LaNi4Al3 (R-3m)

This crystal was derived from LaPt4Al3 (R-3m; itself a constructed crystal) by replacing Pt by Pd, then replacing Pd by Ni.

Method
We optimised the atoms and lattice with plane-wave r2SCAN in VASP, keeping the symmetry. For comparison we relaxed it with the machine-learned potential PET-OMat-S.

Computing times, on virtual CPUs of a shared Intel Xeon server
Method | k-points | One run
r2SCAN (VASP) | 10×10×10 | not given
r2SCAN (GPAW) | 10×10×10 | 32 min on 8 CPUs
OFR2 (VASP) | 10×10×10 | not given
PET-OMat-S | n/a | under 1 s on 1 CPU
One run is the wall time to compute the 8-atom cell from scratch, at fixed geometry with those k-points, plus any analysis of its bands, orbitals and charges, which differs between methods.

The properties listed below are for a state with no moment on Ni. The density of states is a broadened average over interpolated bands, and can be 20% or more from the value at the Fermi level itself.

Structure
The crystal is trigonal (R-3m). Its primitive cell in fractional coordinates:
a, b, c = 4.03, 4.03, 8.857 Å; α, β, γ = 103.15°, 103.15°, 60°
Al 0.5 0.5 0.5
Al 0.7667 0.7667 0.3001
Al 0.2333 0.2333 0.6999
La 0 0 0
Ni 0.8652 0.8652 0.5955
Ni 0.1348 0.1348 0.4045
Ni 0.5912 0.5912 0.7736
Ni 0.4088 0.4088 0.2264

Stability
At 0 K, PET-OMat-S finds no imaginary vibration in a supercell of 32 atoms.

Properties
Property | r2SCAN | PET-OMat-S
Formation energy (eV/atom) | −0.569 | −0.560
Volume per atom (Å³) | 15.03 | 15.23
Bulk modulus (GPa) | n/a | 107
Density of states at E_F (states/eV per atom) | 0.53 | n/a

It has no band gap in r2SCAN, and the states at the Fermi level are mainly Ni d.